Relaxed surfaces of Sc5Hf2Mg2Ga4B16 (R-3m)

Miller indices refer to the conventional cell with roughly a = 3.1 Å, c = 114.6 Å. A slab's termination, or an adsorbate's site, needn't be the most stable one. Unless it was free, the lattice is the bulk crystal's, which may come from another functional.

A (0001) slab (16 B, 4 Ga, 2 Hf, 2 Mg and 5 Sc atoms), relaxed in PBEsol:
29
Lattice="3.1264 0 0 -1.5632 2.7076 0 0 0 51.1717" pbc="T T F"
Ga 0 0 7.333
Ga 1.563 0.903 9.474
Mg 0 1.805 11.783
B 1.563 0.903 13.45
B 0 0 13.454
Sc 0 1.805 15.153
B 0 0 16.901
B 1.563 0.903 16.901
Hf 0 1.805 18.625
B 0 0 20.352
B 1.563 0.903 20.352
Sc 0 1.805 22.098
B 0 0 23.842
B 1.563 0.903 23.842
Sc 0 1.805 25.586
B 0 0 27.33
B 1.563 0.903 27.33
Sc 0 1.805 29.074
B 0 0 30.819
B 1.563 0.903 30.82
Hf 0 1.805 32.547
B 0 0 34.271
B 1.563 0.903 34.271
Sc 0 1.805 36.019
B 0 0 37.722
B 1.563 0.903 37.718
Mg 0 1.805 39.388
Ga 0 0 41.698
Ga 1.563 0.903 43.839

A (01-12) slab (64 B, 16 Ga, 8 Hf, 8 Mg and 20 Sc atoms), relaxed in PBEsol with the first 44 atoms held:
116
Lattice="3.1264 0 0 0 38.2723 0 0 0 25.6544" pbc="T T F"
Sc 1.563 10.029 10.861
B 0 29.175 10.861
Mg 1.563 13.382 11.019
B 0 32.624 11.024
B 0 36.106 11.188
Ga 1.563 19.738 11.319
B 0 1.315 11.353
B 0 4.796 11.517
B 1.563 25.685 11.6
B 0 8.243 11.68
B 0 11.694 11.843
B 1.563 29.135 11.763
B 1.563 32.582 11.925
Ga 0 17.64 12.123
B 1.563 36.064 12.09
B 1.563 1.273 12.254
B 1.563 4.755 12.419
Mg 0 23.996 12.423
B 1.563 8.203 12.581
Sc 0 27.349 12.582
B 1.563 11.642 12.744
Hf 0 30.812 12.745
Ga 1.563 15.571 12.929
Sc 0 34.281 12.909
Sc 0 37.761 13.073
Sc 0 2.97 13.238
Ga 1.563 21.68 13.218
Hf 0 6.439 13.402
B 1.563 25.609 13.403
Sc 0 9.902 13.565
B 1.563 29.048 13.566
Mg 0 13.255 13.723
B 1.563 32.496 13.728
B 1.563 35.978 13.893
Ga 0 19.611 14.023
B 1.563 1.187 14.057
B 1.563 4.669 14.222
B 0 25.557 14.304
B 1.563 8.115 14.384
B 1.563 11.566 14.547
B 0 29.008 14.467
B 0 32.454 14.63
Ga 1.563 17.512 14.828
B 0 35.936 14.794
Sc 0 34.539 7.551
Sc 0 38.036 7.734
Sc 0 3.223 7.897
Ga 1.563 21.835 7.861
Ga 1.563 15.663 7.962
Hf 0 6.681 8.088
Sc 0 10.109 8.207
Mg 0 13.314 8.202
B 1.563 25.62 8.391
B 1.563 29.312 8.472
B 1.563 32.976 8.457
B 1.563 36.274 8.529
Ga 0 19.771 8.562
B 1.563 1.45 8.679
B 1.563 4.931 8.824
B 0 25.647 8.849
B 1.563 8.344 8.994
B 0 29.296 8.987
B 1.563 11.727 9.167
B 0 32.796 9.201
Ga 1.563 17.802 9.324
B 0 36.218 9.375
B 0 1.41 9.545
B 0 4.889 9.707
Mg 1.563 23.887 9.819
B 0 8.319 9.875
Sc 1.563 27.473 9.899
B 0 11.739 10.029
Hf 1.563 31.031 10.025
Sc 1.563 34.466 10.257
Ga 0 15.696 10.361
Sc 1.563 37.908 10.367
Sc 1.563 3.115 10.525
Ga 0 21.694 10.528
Hf 1.563 6.562 10.707
B 0 25.7 10.72
B 0 1.143 14.948
B 0 4.622 15.112
Mg 1.563 23.844 15.135
B 0 8.109 15.281
Sc 1.563 27.244 15.287
B 0 11.565 15.423
Hf 1.563 30.65 15.397
Ga 0 15.556 15.554
Sc 1.563 34.064 15.628
Sc 1.563 37.625 15.736
Sc 1.563 2.856 15.895
Hf 1.563 6.323 16.071
Ga 0 21.535 16.08
B 0 25.51 16.101
Sc 1.563 9.81 16.257
Mg 1.563 13.429 16.34
B 0 28.923 16.281
B 0 32.267 16.442
Ga 1.563 19.485 16.738
B 0 35.812 16.667
B 0 1.058 16.821
B 0 4.561 16.983
B 1.563 25.489 16.96
B 1.563 28.867 17.149
B 0 8 17.152
B 1.563 35.804 17.17
B 1.563 1.04 17.327
B 0 11.664 17.291
B 1.563 32.092 17.264
B 1.563 4.523 17.507
Ga 0 17.373 17.475
B 1.563 7.96 17.674
B 1.563 11.683 17.738
Mg 0 23.831 17.817
Sc 0 27.098 17.933
Hf 0 30.572 18.07

A (10-11) slab (64 B, 16 Ga, 8 Hf, 8 Mg and 20 Sc atoms), relaxed in PBEsol with the first 44 atoms held:
116
Lattice="3.1264 0 0 -1.5632 38.2403 0 0 0 25.7453" pbc="T T F"
B 0 12.215 10.905
B 0 8.761 10.986
B 0 5.312 11.068
B 0 1.827 11.15
B 1.563 36.583 11.232
B 1.563 33.098 11.315
B 1.563 29.647 11.396
B 1.563 26.206 11.477
Ga 1.563 22.273 11.57
Ga 1.563 16.159 11.715
B 1.563 12.226 11.807
B 1.563 8.785 11.889
B 1.563 5.334 11.97
B 1.563 1.849 12.052
B 0 36.605 12.135
B 0 33.12 12.217
B 0 29.671 12.298
B 0 26.217 12.38
Ga 0 20.266 12.52
Sc 0 10.549 12.75
Mg 0 13.905 12.671
Hf 0 7.083 12.832
Sc 0 3.611 12.914
Sc 0 0.128 12.996
Sc 1.563 34.884 13.078
Sc 1.563 27.947 13.242
Hf 1.563 31.413 13.16
Mg 1.563 24.591 13.321
Ga 1.563 18.23 13.471
B 1.563 12.278 13.612
B 1.563 8.825 13.693
B 1.563 5.376 13.775
B 1.563 1.891 13.857
B 0 36.647 13.939
B 0 33.162 14.022
B 0 29.711 14.103
B 0 26.27 14.184
Ga 0 22.337 14.277
Ga 0 16.223 14.421
B 0 12.29 14.514
B 0 8.849 14.596
B 0 5.398 14.677
B 0 1.913 14.759
B 1.563 36.669 14.842
Sc 0 3.479 7.551
Sc 1.563 34.761 7.732
Sc 1.563 38.22 7.652
Hf 1.563 31.303 7.835
Mg 1.563 24.561 7.929
Sc 1.563 27.848 7.877
Ga 1.562 18.15 8.151
B 1.563 1.721 8.488
B 1.563 5.02 8.493
B 1.563 8.675 8.591
B 1.563 12.268 8.562
B 0 33.032 8.619
B 0 36.513 8.556
B 0 29.625 8.699
B 0 26.245 8.817
B 0 12.27 9.019
Ga 0.002 22.284 9.039
B 0 8.673 9.11
Ga 0 16.201 9.123
B 0 5.181 9.242
B 0 1.757 9.335
B 1.563 36.531 9.423
B 1.563 33.049 9.501
Ga 1.565 20.256 9.609
B 1.563 29.622 9.581
B 1.563 26.2 9.675
Mg 1.563 14.03 9.959
Hf 1.563 6.926 10.11
Sc 1.563 10.465 10.074
Sc 1.563 0.045 10.287
Sc 1.563 3.488 10.259
Sc 0 34.803 10.363
Sc 0 27.924 10.534
Hf 0 31.355 10.462
Mg 0 24.567 10.632
Ga 0 18.262 10.806
B 1.563 33.191 14.913
B 1.563 29.711 14.997
B 1.563 26.242 15.069
Ga 1.564 20.238 15.183
Mg 1.563 13.939 15.353
Hf 1.563 7.183 15.487
Sc 1.563 10.586 15.453
Sc 1.563 3.765 15.637
Sc 1.564 0.201 15.663
Sc 0 34.937 15.738
Hf 0 31.471 15.83
Sc 0 28 15.912
Mg 0 24.447 16.026
B 0 12.307 16.313
B 0 8.887 16.414
Ga 0 18.235 16.365
B 0 5.539 16.495
B 0 1.993 16.634
B 1.563 36.712 16.711
B 1.563 33.207 16.786
Ga 1.563 22.286 16.883
B 1.563 29.776 16.87
Ga 1.562 16.216 16.961
B 1.563 26.198 16.964
B 1.563 1.99 17.138
B 1.563 12.269 17.17
B 0 36.717 17.216
B 1.563 5.692 17.319
B 1.563 8.914 17.279
B 0 33.233 17.312
B 0 26.203 17.426
B 0 29.789 17.393
Ga -0.001 20.331 17.836
Sc 0 10.68 18.113
Mg 0 13.956 18.059
Hf 0 7.196 18.161

A (1 0 -1 10) slab (64 B, 16 Ga, 8 Hf, 8 Mg and 20 Sc atoms), relaxed in PBEsol with the first 45 atoms held:
116
Lattice="3.1264 0 0 0 39.2805 0 0 0 25.3852" pbc="T T F"
Hf 1.563 3.661 10.694
B 1.563 26.895 10.773
B 1.563 34.059 10.936
B 0 37.659 11.013
B 0 5.543 11.177
B 1.563 9.103 11.263
Hf 0 28.777 11.256
Sc 1.563 0.281 11.492
Ga 0 19.506 11.59
B 1.563 23.532 11.566
Ga 1.563 15.321 11.65
B 1.563 30.666 11.737
Mg 0 10.924 11.761
B 0 34.267 11.814
B 0 2.185 11.969
B 1.563 5.753 12.054
Sc 0 25.403 12.052
Sc 1.563 36.17 12.292
Sc 0 7.657 12.532
B 1.563 27.307 12.53
B 0 30.875 12.615
B 1.563 2.393 12.848
Mg 0 22.136 12.823
B 0 38.073 12.77
Ga 1.563 17.739 12.934
B 1.563 9.527 13.018
Ga 0 13.554 12.995
Sc 1.563 32.779 13.093
Hf 0 4.283 13.329
B 1.563 23.956 13.321
B 0 27.517 13.408
B 0 34.681 13.571
B 1.563 38.281 13.649
B 1.563 6.165 13.812
B 0 9.725 13.899
Hf 1.563 29.399 13.891
Sc 0 0.903 14.127
Ga 1.563 20.128 14.225
B 0 24.155 14.201
Ga 0 15.943 14.285
Mg 1.563 11.546 14.396
B 0 31.288 14.372
B 1.563 34.889 14.449
B 1.563 2.807 14.604
Sc 1.563 26.025 14.687
Mg 0 21.103 7.325
B 1.563 1.373 7.699
Sc 1.563 31.554 7.848
B 0 36.919 7.836
Ga 0 12.524 7.939
Ga 1.563 16.695 7.871
Hf 0 3.068 8.005
B 1.563 8.489 8.083
B 0 26.455 8.25
B 1.563 22.56 8.253
B 1.563 37.049 8.292
B 0 8.569 8.528
B 0 33.198 8.482
B 1.563 4.78 8.632
Hf 1.563 28.128 8.592
Sc 0 39.072 8.744
Ga 0 14.808 8.946
Ga 1.563 19.033 8.931
B 0 22.873 8.894
Mg 1.563 10.491 9.124
B 0 30.035 9.121
B 1.563 33.527 9.193
Sc 1.563 24.809 9.291
B 1.563 1.607 9.378
B 0 5.08 9.394
Sc 0 35.436 9.635
Sc 1.563 6.957 9.876
B 0 26.68 9.933
B 1.563 30.229 9.967
B 1.563 37.468 10.127
B 0 1.799 10.225
Ga 0 17.158 10.342
Mg 1.563 21.497 10.289
B 0 8.915 10.395
Ga 1.563 13.018 10.417
Sc 0 32.105 10.526
B 0 23.395 10.685
B 0 6.342 14.699
Sc 0 36.846 14.856
Sc 1.563 8.273 15.098
B 0 27.906 15.146
B 1.563 31.487 15.269
B 0 2.999 15.44
B 1.563 38.727 15.429
Mg 1.563 22.862 15.595
B 0 10.131 15.665
Ga 1.563 14.109 15.658
Ga 0 18.29 15.724
Sc 0 33.503 15.755
B 0 24.646 16.039
B 1.563 28.078 15.996
Hf 1.563 4.902 16.059
B 1.563 35.419 16.199
B 0 38.894 16.242
B 0 6.838 16.467
B 1.563 10.27 16.484
Ga 0 20.676 16.533
Hf 0 29.921 16.595
B 1.563 24.955 16.737
Ga 1.563 16.419 16.842
Sc 1.563 1.573 16.858
B 0 35.75 16.896
B 0 3.34 17.09
Mg 0 12.063 17.088
B 1.563 31.895 17.1
B 1.563 7.184 17.157
Sc 0 26.657 17.46
Sc 1.563 37.414 17.534
B 0 32.039 17.576
B 1.563 28.436 17.651
Sc 0 8.846 17.783

A (10-14) slab (64 B, 16 Ga, 8 Hf, 8 Mg and 20 Sc atoms), relaxed in PBEsol:
116
Lattice="3.1264 0 0 0 38.3997 0 0 0 25.8867" pbc="T T F"
Mg 0 23.658 7.477
B 1.563 32.319 7.759
Sc 1.563 9.41 7.983
B 0 1.111 8.062
Ga 0 17.053 8.224
B 1.563 28.777 8.153
B 0 32.394 8.253
B 0 36.044 8.287
Hf 1.563 6.097 8.481
B 1.563 25.025 8.525
Sc 1.563 2.784 8.566
B 0 28.83 8.648
Sc 1.563 37.782 8.702
B 0 10.928 8.758
Ga 1.563 21.419 8.809
Sc 1.563 34.348 9
B 0 7.81 9.164
B 0 25.246 9.209
Ga 0 19.363 9.415
Hf 1.563 30.717 9.42
B 0 4.553 9.486
B 1.563 11.203 9.518
Ga 1.563 15.246 9.499
B 0 1.155 9.727
Sc 1.563 27.097 9.83
B 0 36.116 9.94
B 1.563 7.923 10.026
Mg 0 12.973 10.036
B 0 32.606 10.106
B 1.563 4.591 10.356
Mg 1.563 23.769 10.457
B 0 29.031 10.495
B 1.563 1.198 10.603
Sc 0 9.705 10.753
Ga 1.563 17.557 10.801
B 1.563 36.149 10.812
B 0 25.599 11.031
B 1.563 32.67 10.992
Hf 0 6.351 11.139
B 1.563 11.56 11.319
Ga 0 21.603 11.287
Sc 0 2.958 11.385
B 1.563 29.155 11.369
Sc 0 37.937 11.584
B 1.563 8.144 11.843
Sc 0 34.479 11.776
B 1.563 25.709 11.899
Ga 0 15.673 11.975
Hf 0 31.009 12.053
B 1.563 4.732 12.186
B 0 11.693 12.201
Ga 1.563 19.725 12.273
B 1.563 1.308 12.406
Sc 0 27.543 12.513
B 1.563 36.27 12.603
B 0 8.256 12.734
Mg 1.563 13.449 12.821
B 1.563 32.826 12.802
B 0 4.81 13.085
Mg 0 24.187 13.066
B 1.563 29.38 13.153
B 0 1.366 13.284
Sc 1.563 10.093 13.374
B 0 36.328 13.481
Ga 0 17.911 13.613
B 1.563 25.943 13.686
B 0 32.904 13.701
Hf 1.563 6.627 13.833
Ga 1.563 21.963 13.912
B 0 11.927 13.988
B 0 29.492 14.044
Sc 1.563 3.157 14.11
Sc 1.563 38.099 14.303
B 0 8.481 14.518
Sc 1.563 34.678 14.502
Ga 1.563 16.033 14.6
B 0 26.076 14.567
Hf 1.563 31.285 14.748
B 0 4.966 14.894
B 1.563 12.037 14.856
B 0 1.488 15.075
Ga 0 20.079 15.086
Sc 1.563 27.931 15.134
B 0 36.438 15.284
B 1.563 8.605 15.392
Mg 0 13.867 15.429
B 0 33.045 15.531
B 1.563 5.03 15.781
B 1.563 1.52 15.946
Mg 1.563 24.663 15.85
B 0 29.713 15.861
Sc 0 10.539 16.057
B 1.563 36.481 16.16
Ga 0 22.39 16.388
B 0 26.433 16.368
B 1.563 33.083 16.4
Hf 0 6.919 16.467
Ga 1.563 18.273 16.471
B 1.563 12.39 16.677
B 1.563 29.826 16.723
Sc 0 3.288 16.887
Ga 0 16.217 17.078
B 1.563 26.708 17.129
B 1.563 8.806 17.239
Sc 0 38.254 17.185
Sc 0 34.852 17.321
B 0 12.611 17.362
Hf 0 31.539 17.405
B 1.563 1.592 17.6
B 1.563 5.242 17.634
B 0 8.859 17.734
Ga 1.563 20.583 17.663
B 1.563 36.525 17.825
Sc 0 28.226 17.904
B 0 5.317 18.127
Mg 1.563 13.978 18.41

A (10-17) slab (64 B, 16 Ga, 8 Hf, 8 Mg and 20 Sc atoms), relaxed in PBEsol with the first 46 atoms held:
116
Lattice="3.1264 0 0 -1.5632 38.7482 0 0 0 25.3631" pbc="T T F"
Ga 0 19.874 10.733
B 1.563 36.441 10.74
Sc 1.563 2.997 10.778
B 0 8.268 10.821
Mg 1.563 24.269 10.921
B 0 29.448 10.98
B 1.563 11.814 11.15
B 1.563 33.002 11.308
Sc 0 38.307 11.346
B 0 4.864 11.384
B 0 26.051 11.542
B 1.563 8.418 11.711
Mg 0 13.596 11.77
B 1.563 29.597 11.87
Sc 0 34.869 11.914
B 0 1.425 11.952
Ga 1.563 17.991 11.959
Ga 0 22.17 12.183
B 1.563 5.012 12.274
Sc 0 10.284 12.318
B 1.563 26.189 12.434
Hf 0 31.443 12.48
B 1.563 36.734 12.52
B 1.563 1.572 12.843
Hf 0 6.864 12.883
B 1.563 12.118 12.93
Sc 0 28.022 13.045
B 1.563 33.295 13.089
Ga 0 16.136 13.18
Sc 0 3.438 13.449
Ga 1.563 20.316 13.404
B 0 36.882 13.411
B 1.563 8.709 13.493
Mg 0 24.71 13.593
B 1.563 29.889 13.652
B 0 12.255 13.822
Sc 0 0 14.017
B 0 33.443 13.979
B 1.563 5.305 14.055
B 1.563 26.493 14.213
B 0 8.859 14.383
Mg 1.563 14.038 14.442
B 0 30.039 14.542
B 1.563 1.866 14.624
Ga 0 18.432 14.63
Sc 1.563 35.31 14.585
Hf 0 6.014 7.621
B 1.563 0.848 7.665
Sc 0 27.191 7.733
B 1.563 11.401 7.932
Sc 0 2.569 8.01
Ga 0.002 15.438 8.048
Ga 1.57 19.639 8.136
B 1.563 32.421 8.053
Mg 0 23.93 8.204
B 0 36.135 8.242
B 1.563 7.62 8.252
B 0 11.45 8.383
B 1.563 28.833 8.468
Sc 1.563 37.903 8.481
B 0 32.526 8.556
B 1.563 4.454 8.734
B 1.563 25.671 8.922
B 0 7.889 9.043
Mg 1.564 13.336 9.103
Ga 0.006 17.696 9.11
B 0 29.082 9.191
Sc 1.564 34.508 9.154
B 1.563 1.022 9.321
Ga 1.562 21.822 9.521
B 0 4.575 9.586
Sc 1.563 9.761 9.626
B 0 25.76 9.75
Hf 1.563 30.927 9.81
B 0 36.335 9.888
B 0 1.141 10.185
Hf 1.563 6.393 10.269
B 0 11.682 10.269
Sc 1.563 27.563 10.44
B 0 32.871 10.403
Ga 1.567 15.818 10.52
Ga 1.559 22.489 14.843
Sc 1.563 10.743 14.923
B 0 5.436 14.96
B 0 26.624 15.094
Hf 1.563 31.914 15.094
B 0 37.166 15.178
B 0 1.971 15.476
Hf 1.563 7.38 15.553
B 0 12.547 15.613
Sc 1.563 28.546 15.737
Ga 1.565 16.484 15.843
B 0 33.732 15.777
B 1.563 37.285 16.042
Sc 1.563 3.799 16.209
B 0 9.225 16.172
Ga -0.006 20.611 16.253
Mg 1.563 24.971 16.26
B 0 30.418 16.32
B 1.564 12.636 16.441
B 1.563 33.852 16.629
B 0 5.781 16.808
Sc 1.563 0.404 16.882
B 1.563 9.473 16.895
B 0 26.857 16.98
B 0 2.172 17.121
B 1.563 30.687 17.111
Mg 0 14.377 17.159
Ga 1.556 18.667 17.227
B 1.563 5.886 17.31
Ga -0.002 22.868 17.316
B 1.563 26.906 17.432
Sc 0 35.738 17.353
Sc 0 11.115 17.63
Hf 0 32.293 17.742
B 1.563 37.458 17.698
